Relaxed structures: SrNb2C2

Biaxial strain was applied to SrNb2C2 in the (010) plane. Positive strain is tensile. Indices refer to the conventional cell of the ordered crystal (P2/m). The atoms and the rest of the lattice relaxed, so that the only stress is the imposed one.

SrNb2C2 (P2/m), unstable to distortion according to a learned potential, relaxed in PBEsol (Quantum ESPRESSO):
{"group": "P2/m", "cell": {"a": 4.977, "b": 3.201, "c": 5.772, "beta": 112.47}, "sites": [["C", "1b", 0, 0.5, 0], ["C", "1g", 0.5, 0, 0.5], ["Nb", "2m", 0.3098, 0, 0.1253], ["Sr", "1f", 0, 0.5, 0.5]]}

SrNb2C2 (P2/m), unstable to distortion according to a learned potential, relaxed in BLYP (SIESTA):
{"group": "P2/m", "cell": {"a": 5.059, "b": 3.346, "c": 5.895, "beta": 112.31}, "sites": [["C", "1b", 0, 0.5, 0], ["C", "1g", 0.5, 0, 0.5], ["Nb", "2m", 0.3071, 0, 0.1264], ["Sr", "1f", 0, 0.5, 0.5]]}

SrNb2C2 (P2/m), -2% biaxial strain in the (010) plane, relaxed in r2SCAN (our DFT code):
{"group": "P2/m", "cell": {"a": 4.93, "b": 3.309, "c": 5.687, "beta": 112.81}, "sites": [["C", "1b", 0, 0.5, 0], ["C", "1g", 0.5, 0, 0.5], ["Nb", "2m", 0.3072, 0, 0.123], ["Sr", "1f", 0, 0.5, 0.5]]}

SrNb2C2 (P2/m), -2% biaxial strain in the (010) plane, relaxed in PBEsol (Quantum ESPRESSO):
{"group": "P2/m", "cell": {"a": 4.878, "b": 3.246, "c": 5.657, "beta": 112.46}, "sites": [["C", "1b", 0, 0.5, 0], ["C", "1g", 0.5, 0, 0.5], ["Nb", "2m", 0.31, 0, 0.1226], ["Sr", "1f", 0, 0.5, 0.5]]}

SrNb2C2 (P2/m), -2% biaxial strain in the (010) plane, relaxed in BLYP (SIESTA):
{"group": "P2/m", "cell": {"a": 4.959, "b": 3.389, "c": 5.777, "beta": 112.3}, "sites": [["C", "1b", 0, 0.5, 0], ["C", "1g", 0.5, 0, 0.5], ["Nb", "2m", 0.3068, 0, 0.1232], ["Sr", "1f", 0, 0.5, 0.5]]}

SrNb2C2 (P2/m), -1% biaxial strain in the (010) plane, relaxed in r2SCAN (our DFT code):
{"group": "P2/m", "cell": {"a": 4.981, "b": 3.288, "c": 5.745, "beta": 112.81}, "sites": [["C", "1b", 0, 0.5, 0], ["C", "1g", 0.5, 0, 0.5], ["Nb", "2m", 0.3073, 0, 0.1246], ["Sr", "1f", 0, 0.5, 0.5]]}

SrNb2C2 (P2/m), -1% biaxial strain in the (010) plane, relaxed in PBEsol (Quantum ESPRESSO):
{"group": "P2/m", "cell": {"a": 4.927, "b": 3.225, "c": 5.714, "beta": 112.46}, "sites": [["C", "1b", 0, 0.5, 0], ["C", "1g", 0.5, 0, 0.5], ["Nb", "2m", 0.31, 0, 0.1241], ["Sr", "1f", 0, 0.5, 0.5]]}

SrNb2C2 (P2/m), -1% biaxial strain in the (010) plane, relaxed in BLYP (SIESTA):
{"group": "P2/m", "cell": {"a": 5.009, "b": 3.367, "c": 5.836, "beta": 112.3}, "sites": [["C", "1b", 0, 0.5, 0], ["C", "1g", 0.5, 0, 0.5], ["Nb", "2m", 0.307, 0, 0.1248], ["Sr", "1f", 0, 0.5, 0.5]]}

SrNb2C2 (P2/m), +1% biaxial strain in the (010) plane, relaxed in r2SCAN (our DFT code):
{"group": "P2/m", "cell": {"a": 5.081, "b": 3.251, "c": 5.861, "beta": 112.81}, "sites": [["C", "1b", 0, 0.5, 0], ["C", "1g", 0.5, 0, 0.5], ["Nb", "2m", 0.3071, 0, 0.1276], ["Sr", "1f", 0, 0.5, 0.5]]}

SrNb2C2 (P2/m), +1% biaxial strain in the (010) plane, relaxed in PBEsol (Quantum ESPRESSO):
{"group": "P2/m", "cell": {"a": 5.027, "b": 3.173, "c": 5.83, "beta": 112.46}, "sites": [["C", "1b", 0, 0.5, 0], ["C", "1g", 0.5, 0, 0.5], ["Nb", "2m", 0.3095, 0, 0.1262], ["Sr", "1f", 0, 0.5, 0.5]]}

SrNb2C2 (P2/m), +1% biaxial strain in the (010) plane, relaxed in BLYP (SIESTA):
{"group": "P2/m", "cell": {"a": 5.11, "b": 3.326, "c": 5.954, "beta": 112.3}, "sites": [["C", "1b", 0, 0.5, 0], ["C", "1g", 0.5, 0, 0.5], ["Nb", "2m", 0.307, 0, 0.1279], ["Sr", "1f", 0, 0.5, 0.5]]}

SrNb2C2 (P2/m), +2% biaxial strain in the (010) plane, relaxed in r2SCAN (our DFT code):
{"group": "P2/m", "cell": {"a": 5.131, "b": 3.229, "c": 5.919, "beta": 112.81}, "sites": [["C", "1b", 0, 0.5, 0], ["C", "1g", 0.5, 0, 0.5], ["Nb", "2m", 0.3067, 0, 0.1286], ["Sr", "1f", 0, 0.5, 0.5]]}

SrNb2C2 (P2/m), +2% biaxial strain in the (010) plane, relaxed in PBEsol (Quantum ESPRESSO):
{"group": "P2/m", "cell": {"a": 5.077, "b": 3.145, "c": 5.888, "beta": 112.46}, "sites": [["C", "1b", 0, 0.5, 0], ["C", "1g", 0.5, 0, 0.5], ["Nb", "2m", 0.3091, 0, 0.1269], ["Sr", "1f", 0, 0.5, 0.5]]}

SrNb2C2 (P2/m), +2% biaxial strain in the (010) plane, relaxed in BLYP (SIESTA):
{"group": "P2/m", "cell": {"a": 5.161, "b": 3.305, "c": 6.013, "beta": 112.3}, "sites": [["C", "1b", 0, 0.5, 0], ["C", "1g", 0.5, 0, 0.5], ["Nb", "2m", 0.3067, 0, 0.1293], ["Sr", "1f", 0, 0.5, 0.5]]}

SrNb2C2 (P2/m), +2% biaxial strain in the (010) plane, other dimensions held, relaxed in r2SCAN (our DFT code):
{"group": "P2/m", "cell": {"a": 5.131, "b": 3.269, "c": 5.919, "beta": 112.81}, "sites": [["C", "1b", 0, 0.5, 0], ["C", "1g", 0.5, 0, 0.5], ["Nb", "2m", 0.3057, 0, 0.1288], ["Sr", "1f", 0, 0.5, 0.5]]}

SrNb2C2 (P2/m), +2% biaxial strain in the (010) plane, other dimensions held, relaxed in PBEsol (Quantum ESPRESSO):
{"group": "P2/m", "cell": {"a": 5.077, "b": 3.201, "c": 5.888, "beta": 112.46}, "sites": [["C", "1b", 0, 0.5, 0], ["C", "1g", 0.5, 0, 0.5], ["Nb", "2m", 0.3077, 0, 0.1274], ["Sr", "1f", 0, 0.5, 0.5]]}

SrNb2C2 (P2/m), +2% biaxial strain in the (010) plane, other dimensions held, relaxed in BLYP (SIESTA):
{"group": "P2/m", "cell": {"a": 5.161, "b": 3.346, "c": 6.013, "beta": 112.3}, "sites": [["C", "1b", 0, 0.5, 0], ["C", "1g", 0.5, 0, 0.5], ["Nb", "2m", 0.3056, 0, 0.1293], ["Sr", "1f", 0, 0.5, 0.5]]}
